Relaxed structures from a DFT study of an O vacancy near the interface of amorphous HfO2 on amorphous InGa3Zn2O8

They can include metastable forms and reference structures, such as a clean host or a free molecule. Learned potentials proposed many of the starting structures, and made any amorphous part.

A periodic cell (Ga30Hf40In10O159Zn20, charge +1, net moment 1 μB), relaxed in r2SCAN:
259
Lattice="11 0 0 0 11 0 0 0 25.96" pbc="T T T"
O 6.341 8.319 0.016
Ga 0.862 4.825 0.226
O 0.642 1.353 0.381
Ga 1.818 9.301 0.558
O 4.284 10.971 0.64
O 4.499 5.712 0.714
O 0.591 7.948 0.747
O 3.482 8.434 0.89
Zn 4.741 1.863 1.026
O 10.276 5.807 0.983
In 9.772 2.462 1.149
O 7.675 10.052 1.255
O 7.214 5.776 1.596
Zn 7.271 0.908 1.697
O 1.837 5.471 1.706
Zn 7.063 7.851 1.78
In 9.739 9.832 1.839
O 1.001 10.327 1.905
Ga 1.397 1.27 2.139
Zn 5.712 4.568 2.071
Ga 4.513 9.755 2.083
O 3.143 2.004 2.195
O 6.193 2.608 2.158
Ga 0.508 6.743 2.275
O 8.998 7.807 2.283
O 0.588 3.034 2.394
O 9.343 0.859 2.479
Ga 8.881 5.568 2.519
In 3.466 6.755 2.456
O 8.891 3.697 2.613
Zn 2.65 3.818 2.735
O 5.25 8.052 2.844
O 5.753 0.041 2.983
O 1.698 7.852 3.126
O 4.253 4.905 3.375
O 3.323 10.141 3.442
O 10.561 5.805 3.582
Zn 4.042 0.97 3.73
Zn 7.53 2.831 3.659
Ga 1.481 9.649 3.721
Ga 0.169 4.078 3.909
O 1.164 0.731 4.046
O 10.29 9.627 3.976
O 8.097 6.072 4.223
In 10.076 0.793 4.515
In 9.053 7.934 4.472
Ga 6.739 10.648 4.467
O 1.905 4.292 4.568
Ga 5.451 7.877 4.71
O 7.101 8.885 4.686
O 8.005 0.989 4.924
O 3.468 6.915 4.857
O 10.261 2.956 5.046
O 6.572 3.564 5.101
Ga 3.481 5.068 5.17
O 3.661 1.962 5.267
Ga 7.2 5.192 5.536
O 1.612 9.32 5.581
O 5.876 6.432 5.725
O 5.862 0.246 5.971
In 1.887 1.224 6.024
Ga 2.76 8.036 6.122
Zn 5.041 2.891 6.182
O 4.575 8.698 6.333
O 9.735 7.888 6.435
O 10.81 0.32 6.542
Zn 0.009 9.308 6.681
Ga 7.45 1.11 6.769
Ga 10.445 3.396 6.818
O 4.067 4.529 6.844
Ga 4.739 10.383 7.116
O 7.947 5.189 7.247
O 1.048 2.631 7.329
O 10.54 5.146 7.295
O 3.027 0.01 7.396
Zn 5.657 7.242 7.418
O 6.308 2.326 7.572
O 9.084 2.31 7.567
Ga 9.12 6.617 7.615
O 2.037 7.446 7.705
O 8.319 10.754 7.769
Ga 9.934 0.625 8.211
O 7.408 7.649 8.229
Zn 0.931 5.893 8.273
O 5.784 10.412 8.61
In 7.691 3.613 8.667
O 0.384 9.843 8.653
Ga 4.21 4.675 8.78
O 4.548 6.663 8.885
Ga 7.447 9.427 8.85
Ga 2.195 10.347 8.909
Zn 1.774 2.666 9.029
O 3.773 2.877 9.149
Zn 5.471 1.538 9.181
O 10.205 6.917 9.2
Ga 2.853 7.403 9.445
O 6.018 4.634 9.581
O 2.369 5.48 9.595
O 3.468 9.187 9.57
O 1.955 0.784 9.986
O 9.919 1.021 10.043
Ga 10.716 8.711 10.011
O 7.183 2.057 10.084
O 8.944 9.351 10.124
In 6.336 6.654 10.184
O 8.87 4.173 10.435
O 6.428 8.846 10.483
O 1.338 7.866 10.593
Ga 9.563 5.885 10.669
Ga 4.867 9.897 10.678
O 4.846 0.719 10.786
O 1.14 3.158 10.771
Ga 8.312 0.939 11.01
Zn 0.494 0.472 11.161
In 3.325 2.017 11.208
O 8.16 6.875 11.184
Ga 1.85 4.832 11.405
Zn 7.226 3.484 11.542
O 3.546 4.05 11.681
O 10.982 5.344 11.684
Ga 7.957 8.819 11.684
O 5.087 6.71 11.86
O 0.083 9.632 11.856
In 10.277 3.156 12.012
O 7.704 10.695 12.217
O 4.51 9.387 12.393
O 8.358 2.116 12.501
Ga 4.744 5.087 12.51
Ga 1.143 8.077 12.488
O 2.109 6.358 12.812
O 2.839 0.984 12.949
O 0 1.315 12.851
O 6.237 4.136 12.971
Zn 5.692 8.079 13.19
O 1.296 3.76 13.345
O 10.593 7.443 13.401
O 7.592 8.265 13.377
Zn 10.362 10.424 13.471
Zn 3.467 10.253 13.641
O 9.711 4.218 13.799
Hf 0.246 5.554 13.859
Hf 7.425 0.827 14.082
Hf 1.588 1.992 14.108
O 2.114 8.651 14.059
O 4.289 5.267 14.355
Zn 8.929 7.499 14.522
O 5.743 2.038 14.697
Hf 3.178 6.947 14.694
O 8.911 10.69 14.751
Hf 5.71 4.029 15.03
O 4.916 7.97 14.969
O 0.485 10.753 15.073
O 8.496 2.157 15.341
O 6.118 10.636 15.279
O 1.656 5.702 15.355
O 3.067 2.504 15.509
O 3.292 10.621 15.54
O 7.296 5.09 15.583
O 10.063 5.985 15.607
O 0.466 2.135 15.805
Hf 9.105 4.131 15.78
Hf 9.941 0.853 16.121
Hf 4.612 1.017 16.109
O 7.946 7.921 16.14
Hf 1.575 9.47 16.144
Hf 6.16 8.881 16.418
O 2.704 7.683 16.599
O 10.993 8.131 16.71
O 5.405 3.926 17.02
O 10.944 4.119 17.029
Hf 0.68 6.224 17.062
Hf 1.835 2.997 17.171
O 5.465 7.192 17.542
O 10.086 10.403 17.539
O 5.948 1.204 17.63
O 8.425 4.278 17.701
Hf 9.129 8.509 17.725
Hf 6.83 5.636 17.781
O 9.511 1.837 17.924
O 3.487 1.865 17.901
O 7.477 9.7 17.916
O 2.124 10.106 17.907
O 2.175 4.838 18.014
O 4.934 9.713 17.952
Hf 3.683 8.08 18.427
O 1.031 1.828 18.636
O 8.238 6.852 18.647
Hf 5.282 2.85 18.8
Hf 10.033 3.658 18.876
O 10.749 5.765 18.889
O 1.651 7.517 18.976
Hf 6.385 10.923 19.222
Hf 10.035 0.424 19.287
Hf 2.665 0.496 19.317
O 6.02 4.803 19.389
O 10.132 8.447 19.542
O 3.829 6.476 19.695
O 6.918 2.119 19.809
Hf 1.774 5.63 19.918
O 4.627 0.918 20.006
O 3.236 9.412 20.104
O 8.332 10.797 20.147
O 8.817 4.522 20.236
O 0.753 10.809 20.202
O 0.698 3.918 20.333
O 4.171 3.428 20.424
Hf 9.464 6.514 20.39
Hf 0.975 8.778 20.495
O 9.776 2.097 20.561
O 6.132 9.725 20.972
O 2.375 1.581 21.147
Hf 4.748 5.304 21.152
Hf 7.678 3.198 21.309
O 0.429 6.812 21.252
O 8.018 7.656 21.279
Hf 0.574 2.281 21.485
O 2.657 5.576 21.748
Hf 8.098 9.585 21.808
O 6.657 4.843 21.939
Hf 4.367 9.02 21.867
O 10.241 9.482 21.926
Hf 4.219 1.977 21.977
O 5.319 7.142 22.039
O 2.276 8.462 22.179
O 9.212 5.73 22.375
O 6.247 2.061 22.469
O 4.205 10.934 22.534
O 4.259 3.929 22.896
Hf 7.257 6.586 22.91
O 0.479 3.494 23.081
Hf 1.649 6.775 23.062
O 0.387 0.943 23.229
O 8.544 2.994 23.227
O 7.334 8.564 23.548
O 8.637 10.742 23.515
Hf 10.635 10.137 23.735
Hf 9.799 4.484 23.802
O 0.241 8.166 23.933
O 3.138 1.683 24.038
O 4.333 8.895 24.024
Hf 6.981 2.109 24.417
O 3.151 6.344 24.367
O 0.383 5.8 24.544
O 5.856 5.886 24.471
Hf 3.863 10.813 24.561
O 6.085 0.27 24.679
Hf 1.248 2.172 24.653
O 8.593 6.182 24.704
Hf 4.111 4.466 24.767
O 1.893 10.231 24.94
Hf 7.483 9.876 25.15
O 5.396 2.971 25.409
Hf 10.169 7.333 25.412
Hf 4.686 7.395 25.352
O 10.598 3.525 25.512
O 2.298 3.815 25.453
O 9.579 9.362 25.522
Zn 7.268 5.11 25.733
O 8.191 1.545 25.924

A periodic cell (Ga30Hf40In10O159Zn20, charge +2), relaxed in r2SCAN:
259
Lattice="11 0 0 0 11 0 0 0 25.96" pbc="T T T"
Ga 0.975 4.888 0.129
O 6.33 8.316 0.127
O 0.766 1.405 0.401
Ga 1.785 9.277 0.54
O 4.559 5.678 0.689
O 0.535 7.929 0.694
O 4.236 10.86 0.681
O 3.421 8.363 0.909
O 10.258 5.801 0.967
In 9.964 2.559 1.162
O 7.689 10.276 1.207
Zn 7.518 1.14 1.538
Zn 4.853 1.476 1.521
O 7.214 5.65 1.578
O 1.831 5.449 1.684
Zn 6.988 7.659 1.843
In 9.701 9.829 1.827
O 0.978 10.288 1.898
O 6.275 2.595 2.092
Zn 5.672 4.522 2.107
Ga 4.451 9.645 2.123
Ga 1.411 1.2 2.188
Ga 0.468 6.699 2.232
O 3.148 1.9 2.349
O 8.902 7.833 2.255
O 9.462 0.895 2.436
O 0.656 3.009 2.479
Ga 8.879 5.512 2.509
In 3.419 6.703 2.473
O 8.925 3.655 2.635
Zn 2.636 3.741 2.794
O 5.218 7.971 2.85
O 5.594 0.014 3.007
O 1.63 7.792 3.112
O 4.219 4.864 3.38
O 3.258 9.977 3.502
O 10.528 5.786 3.572
Zn 7.584 2.795 3.708
Ga 1.387 9.565 3.739
Zn 3.869 0.757 3.962
Ga 0.164 4.082 3.96
O 10.253 9.601 3.951
O 1.158 0.658 4.082
O 8.041 6.057 4.176
Ga 6.696 10.655 4.413
In 10.066 0.775 4.508
In 9 7.92 4.455
O 1.89 4.315 4.61
O 7.053 8.889 4.64
Ga 5.407 7.869 4.729
O 7.978 0.983 4.878
O 3.452 6.91 4.854
O 6.51 3.56 5.049
O 10.247 2.937 5.066
Ga 3.469 5.07 5.2
O 3.585 1.927 5.367
Ga 7.168 5.175 5.515
O 1.54 9.25 5.596
O 5.864 6.426 5.73
O 5.839 0.223 5.95
In 1.809 1.168 6.101
Ga 2.734 8.017 6.14
Zn 5.01 2.873 6.193
O 4.551 8.677 6.343
O 9.68 7.862 6.416
O 10.768 0.281 6.538
Zn 10.963 9.261 6.72
Ga 7.425 1.074 6.758
Ga 10.407 3.383 6.843
O 4.071 4.524 6.858
Ga 4.727 10.362 7.122
O 7.936 5.154 7.213
O 10.527 5.134 7.3
O 0.977 2.582 7.386
Zn 5.64 7.213 7.433
O 2.997 10.94 7.402
O 6.292 2.303 7.556
O 9.043 2.28 7.552
Ga 9.098 6.59 7.613
O 2.033 7.413 7.723
O 8.305 10.722 7.75
Ga 9.907 0.613 8.211
O 7.394 7.618 8.24
Zn 0.913 5.875 8.298
O 5.782 10.399 8.601
In 7.671 3.596 8.657
O 0.373 9.822 8.658
Ga 4.201 4.657 8.803
O 4.542 6.638 8.902
Ga 7.439 9.403 8.852
Ga 2.187 10.305 8.938
Zn 1.774 2.652 9.051
O 3.77 2.855 9.149
Zn 5.462 1.516 9.178
O 10.193 6.905 9.194
Ga 2.849 7.374 9.464
O 6.018 4.617 9.593
O 2.36 5.454 9.61
O 3.47 9.156 9.591
O 1.958 0.759 9.994
O 9.907 1.013 10.036
Ga 10.705 8.696 10.02
O 7.173 2.042 10.075
O 8.938 9.341 10.121
In 6.338 6.641 10.197
O 8.868 4.167 10.415
O 6.428 8.838 10.487
O 1.327 7.851 10.597
Ga 9.561 5.875 10.67
Ga 4.863 9.877 10.693
O 4.848 0.698 10.789
O 1.142 3.132 10.789
Ga 8.305 0.937 11.011
Zn 0.482 0.471 11.155
In 3.328 1.994 11.219
O 8.162 6.869 11.194
Ga 1.853 4.803 11.427
Zn 7.216 3.485 11.517
O 3.562 4.032 11.677
O 10.979 5.329 11.686
Ga 7.959 8.816 11.689
O 5.077 6.707 11.862
O 0.082 9.627 11.86
In 10.265 3.159 12.013
O 7.716 10.692 12.225
O 4.513 9.372 12.407
O 8.349 2.125 12.494
Ga 4.743 5.081 12.512
Ga 1.147 8.074 12.49
O 10.986 1.316 12.841
O 2.121 6.353 12.815
O 2.835 0.97 12.96
O 6.271 4.173 12.959
Zn 5.703 8.067 13.19
O 1.315 3.76 13.338
O 10.601 7.432 13.4
O 7.599 8.263 13.385
Zn 10.375 10.425 13.476
Zn 3.47 10.246 13.645
O 9.734 4.212 13.818
Hf 0.267 5.55 13.863
Hf 7.441 0.834 14.081
Hf 1.569 1.979 14.101
O 2.115 8.65 14.065
O 4.32 5.266 14.363
Zn 8.941 7.481 14.513
O 5.757 2.062 14.681
Hf 3.199 6.949 14.689
O 8.935 10.7 14.757
Hf 5.778 4.055 15.01
O 4.937 7.971 14.975
O 0.531 10.807 15.069
O 6.132 10.648 15.26
O 8.495 2.166 15.352
O 1.688 5.698 15.358
O 3.052 2.479 15.499
O 7.363 5.105 15.595
O 10.103 5.985 15.619
O 3.325 10.604 15.551
O 0.435 2.2 15.792
Hf 9.162 4.12 15.802
Hf 9.957 0.875 16.122
Hf 4.621 1.034 16.08
O 7.978 7.927 16.139
Hf 1.596 9.491 16.143
Hf 6.194 8.897 16.397
O 2.728 7.694 16.594
O 0.022 8.149 16.701
O 5.444 3.967 17.003
O 10.986 4.148 17.059
Hf 0.719 6.244 17.058
Hf 1.858 3.022 17.154
O 5.514 7.206 17.535
O 10.138 10.425 17.535
O 5.962 1.216 17.596
O 8.476 4.299 17.729
Hf 9.167 8.538 17.705
Hf 6.891 5.66 17.766
O 3.517 1.889 17.883
O 9.55 1.857 17.93
O 7.521 9.739 17.883
O 2.136 10.121 17.919
O 2.218 4.851 18.009
O 4.976 9.717 17.954
Hf 3.736 8.078 18.403
O 1.075 1.856 18.639
O 8.3 6.885 18.64
Hf 5.316 2.877 18.755
Hf 10.088 3.684 18.895
O 10.809 5.796 18.909
O 1.704 7.535 18.965
Hf 6.414 10.947 19.187
Hf 10.052 0.431 19.289
Hf 2.697 0.53 19.293
O 6.103 4.808 19.388
O 10.192 8.509 19.539
O 6.964 2.139 19.736
O 3.873 6.463 19.653
Hf 1.819 5.64 19.908
O 4.663 0.938 19.986
O 3.271 9.416 20.095
O 8.344 10.812 20.142
O 0.78 10.854 20.226
O 0.753 3.925 20.345
O 8.902 4.578 20.278
O 4.207 3.454 20.38
Hf 9.52 6.596 20.383
Hf 1.058 8.813 20.453
O 9.806 2.117 20.553
O 6.147 9.78 20.983
Hf 4.794 5.328 21.117
O 2.435 1.581 21.151
Hf 7.707 3.234 21.225
O 0.493 6.884 21.244
O 8.027 7.719 21.247
Hf 0.628 2.257 21.463
O 2.708 5.648 21.741
Hf 8.083 9.634 21.822
Hf 4.288 1.989 21.93
O 6.701 4.86 21.927
Hf 4.4 9.054 21.854
O 5.37 7.186 21.973
O 10.179 9.588 21.964
O 2.307 8.545 22.201
O 6.323 2.041 22.38
O 9.305 5.88 22.393
O 4.234 10.96 22.552
O 4.297 3.935 22.833
Hf 7.295 6.596 22.869
O 0.615 3.502 23.04
Hf 1.691 6.85 23.041
O 8.619 3.072 23.154
O 0.42 0.965 23.262
O 7.483 8.515 23.607
O 8.535 10.876 23.586
Hf 9.934 4.5 23.689
Hf 10.592 10.183 23.765
O 0.203 8.209 23.925
O 4.426 8.921 24.034
O 3.274 1.742 24.104
Hf 7.17 1.994 24.271
O 5.855 6.037 24.392
O 3.188 6.343 24.355
O 0.428 5.858 24.509
Hf 3.891 10.836 24.58
Hf 1.349 2.198 24.652
Hf 4.224 4.483 24.695
O 8.595 5.894 24.741
O 6.086 0.321 24.771
O 1.926 10.233 24.939
O 6.015 3.432 25.127
Hf 7.425 9.834 25.2
O 10.722 3.576 25.45
O 2.412 3.851 25.416
Hf 10.108 7.307 25.37
Hf 4.666 7.416 25.367
O 9.517 9.339 25.523
Zn 7.066 5.101 25.699
O 8.378 1.882 25.865

A periodic cell (Ga30Hf40In10O159Zn20), relaxed in r2SCAN:
259
Lattice="11 0 0 0 11 0 0 0 25.96" pbc="T T T"
O 6.442 8.063 0.006
Ga 0.882 4.794 0.231
O 0.672 1.356 0.36
Ga 1.813 9.298 0.56
O 4.285 10.977 0.605
O 4.566 5.67 0.652
O 0.619 7.914 0.679
O 3.496 8.441 0.844
Zn 4.792 1.857 1.03
O 10.309 5.791 0.965
In 9.795 2.472 1.165
O 7.635 10.002 1.223
Zn 7.31 0.899 1.701
O 1.886 5.481 1.67
O 7.193 5.826 1.793
In 9.75 9.823 1.858
O 0.999 10.329 1.878
Zn 7.076 8.007 1.964
Ga 1.424 1.275 2.134
Ga 4.5 9.794 2.091
O 3.169 2.018 2.162
O 6.218 2.599 2.151
Zn 5.773 4.519 2.193
Ga 0.539 6.742 2.247
O 9.041 7.805 2.295
O 0.606 3.054 2.357
O 9.321 0.844 2.461
In 3.488 6.757 2.491
O 8.893 3.71 2.603
Ga 8.912 5.578 2.596
Zn 2.688 3.823 2.73
O 5.222 8.088 2.843
O 5.756 0.053 2.962
O 1.72 7.885 3.064
O 4.266 4.922 3.377
O 3.303 10.181 3.423
O 10.623 5.802 3.563
Zn 4.057 0.999 3.732
Zn 7.584 2.787 3.692
Ga 1.471 9.665 3.73
Ga 0.203 4.07 3.912
O 1.174 0.757 4.024
O 10.338 9.639 3.978
O 8.209 6.071 4.318
In 10.092 0.797 4.535
In 9.104 7.959 4.523
Ga 6.754 10.669 4.456
O 1.938 4.27 4.554
O 7.122 8.887 4.588
Ga 5.448 7.911 4.726
O 8.011 1.024 4.919
O 3.444 6.91 4.864
O 10.261 2.972 5.039
O 6.552 3.606 5.048
Ga 3.494 5.066 5.192
O 3.688 1.982 5.267
Ga 7.21 5.202 5.557
O 1.621 9.316 5.583
O 5.883 6.449 5.709
O 5.893 0.221 5.983
In 1.907 1.256 6.032
Ga 2.76 8.033 6.144
Zn 5.069 2.91 6.178
O 4.579 8.699 6.344
O 9.745 7.932 6.492
O 10.839 0.348 6.563
Zn 0.036 9.339 6.715
Ga 7.468 1.109 6.782
Ga 10.453 3.414 6.819
O 4.09 4.537 6.867
Ga 4.746 10.387 7.129
O 1.084 2.703 7.318
O 7.917 5.207 7.284
O 10.528 5.175 7.28
O 3.037 0.026 7.412
Zn 5.66 7.231 7.422
O 6.32 2.333 7.571
O 9.107 2.323 7.587
Ga 9.123 6.621 7.629
O 2.037 7.454 7.733
O 8.337 10.765 7.799
Ga 9.953 0.642 8.242
Zn 0.937 5.89 8.266
O 7.402 7.656 8.253
O 5.785 10.421 8.634
In 7.7 3.614 8.676
O 0.388 9.861 8.686
Ga 4.218 4.663 8.8
O 4.556 6.649 8.9
Ga 7.454 9.435 8.866
Ga 2.205 10.352 8.92
Zn 1.765 2.654 9.038
Zn 5.473 1.526 9.178
O 3.776 2.863 9.169
O 10.209 6.915 9.225
Ga 2.861 7.401 9.466
O 2.366 5.477 9.611
O 3.475 9.187 9.59
O 6.022 4.61 9.655
O 1.968 0.781 10.017
Ga 10.719 8.7 10.015
O 9.922 1.044 10.092
O 7.187 2.042 10.08
In 6.348 6.656 10.184
O 8.95 9.354 10.152
O 8.875 4.164 10.469
O 6.432 8.845 10.509
O 1.344 7.869 10.617
Ga 9.563 5.882 10.679
Ga 4.873 9.901 10.684
O 4.884 0.723 10.825
O 1.125 3.15 10.785
Ga 8.296 0.923 11.02
Zn 0.498 0.467 11.183
In 3.346 2.01 11.208
O 8.162 6.868 11.22
Ga 1.841 4.825 11.394
Zn 7.186 3.478 11.516
O 3.532 4.043 11.705
O 10.986 5.348 11.701
Ga 7.96 8.804 11.699
O 5.085 6.712 11.866
O 0.087 9.636 11.887
In 10.25 3.136 11.985
O 7.71 10.681 12.245
O 4.494 9.387 12.402
O 8.316 2.107 12.521
Ga 4.746 5.085 12.495
Ga 1.138 8.084 12.499
O 2.108 6.368 12.834
O 10.993 1.32 12.89
O 2.846 0.996 12.967
O 6.235 4.133 12.98
Zn 5.679 8.081 13.183
O 1.311 3.777 13.361
O 10.594 7.444 13.429
O 7.575 8.268 13.4
Zn 10.328 10.418 13.474
Zn 3.451 10.256 13.64
O 9.718 4.195 13.803
Hf 0.242 5.545 13.853
Hf 7.421 0.828 14.07
Hf 1.592 2.014 14.097
O 2.111 8.651 14.082
O 4.282 5.257 14.352
Zn 8.927 7.499 14.512
O 5.738 2.025 14.687
Hf 3.17 6.929 14.683
O 8.881 10.677 14.771
Hf 5.694 4.015 15.012
O 4.906 7.959 14.973
O 0.427 10.683 15.099
O 6.091 10.623 15.281
O 8.504 2.148 15.352
O 1.652 5.686 15.356
O 3.08 2.519 15.517
O 3.264 10.629 15.547
O 7.282 5.077 15.585
O 10.059 5.968 15.617
O 0.501 2.068 15.824
Hf 9.093 4.122 15.766
Hf 9.934 0.828 16.125
Hf 4.607 1.007 16.095
O 7.938 7.896 16.138
Hf 1.572 9.446 16.132
Hf 6.154 8.867 16.397
O 2.697 7.654 16.602
O 10.987 8.11 16.72
O 5.403 3.902 17.011
O 10.937 4.079 17.016
Hf 0.673 6.202 17.048
Hf 1.836 2.965 17.173
O 5.462 7.174 17.538
O 5.946 1.183 17.619
O 10.064 10.382 17.554
O 8.422 4.255 17.701
Hf 9.123 8.486 17.713
Hf 6.826 5.619 17.759
O 3.481 1.832 17.899
O 9.509 1.81 17.94
O 4.928 9.691 17.948
O 7.469 9.676 17.909
O 2.108 10.072 17.915
O 2.167 4.808 18.007
Hf 3.682 8.051 18.409
O 8.246 6.824 18.63
O 1.028 1.803 18.667
Hf 5.284 2.831 18.781
Hf 10.027 3.634 18.864
O 10.75 5.736 18.88
O 1.648 7.493 18.972
Hf 6.378 10.898 19.202
Hf 10.027 0.394 19.293
Hf 2.669 0.463 19.306
O 6.005 4.79 19.364
O 10.134 8.43 19.539
O 3.815 6.439 19.673
O 6.927 2.111 19.782
Hf 1.77 5.6 19.902
O 4.635 0.887 19.993
O 3.238 9.384 20.095
O 8.318 10.773 20.145
O 8.825 4.498 20.242
O 0.748 10.79 20.221
O 0.692 3.888 20.327
O 4.162 3.395 20.4
Hf 9.469 6.499 20.369
Hf 0.985 8.752 20.477
O 9.75 2.068 20.589
O 6.128 9.7 20.965
O 2.394 1.536 21.142
Hf 4.743 5.269 21.122
O 0.435 6.795 21.239
O 8 7.629 21.23
Hf 7.698 3.146 21.297
Hf 0.59 2.227 21.448
O 2.656 5.543 21.732
Hf 4.372 8.993 21.846
Hf 8.086 9.549 21.795
O 6.659 4.789 21.889
O 10.209 9.471 21.927
Hf 4.232 1.947 21.958
O 5.328 7.11 21.984
O 2.284 8.441 22.169
O 6.269 1.98 22.412
O 9.227 5.747 22.363
O 4.2 10.903 22.522
Hf 7.256 6.515 22.85
O 4.281 3.896 22.871
O 0.504 3.459 23.032
Hf 1.659 6.751 23.042
O 0.373 0.92 23.22
O 8.48 3.048 23.304
O 7.377 8.469 23.526
O 8.587 10.73 23.53
Hf 9.861 4.457 23.748
Hf 10.62 10.109 23.733
O 0.237 8.139 23.901
O 3.156 1.661 24.024
O 4.368 8.869 24.004
O 3.166 6.313 24.341
Hf 6.985 1.927 24.369
O 5.843 5.868 24.383
O 0.401 5.772 24.508
Hf 3.836 10.781 24.549
Hf 1.262 2.158 24.636
O 6.093 0.133 24.653
O 8.595 6.014 24.721
Hf 4.174 4.415 24.759
O 1.882 10.196 24.907
Hf 7.475 9.731 25.138
O 5.507 2.93 25.321
Hf 4.605 7.383 25.349
O 2.322 3.803 25.414
Hf 10.185 7.283 25.392
O 10.597 3.514 25.476
O 9.553 9.296 25.479
O 8.185 1.641 25.935
Zn 7.067 5.9 25.904
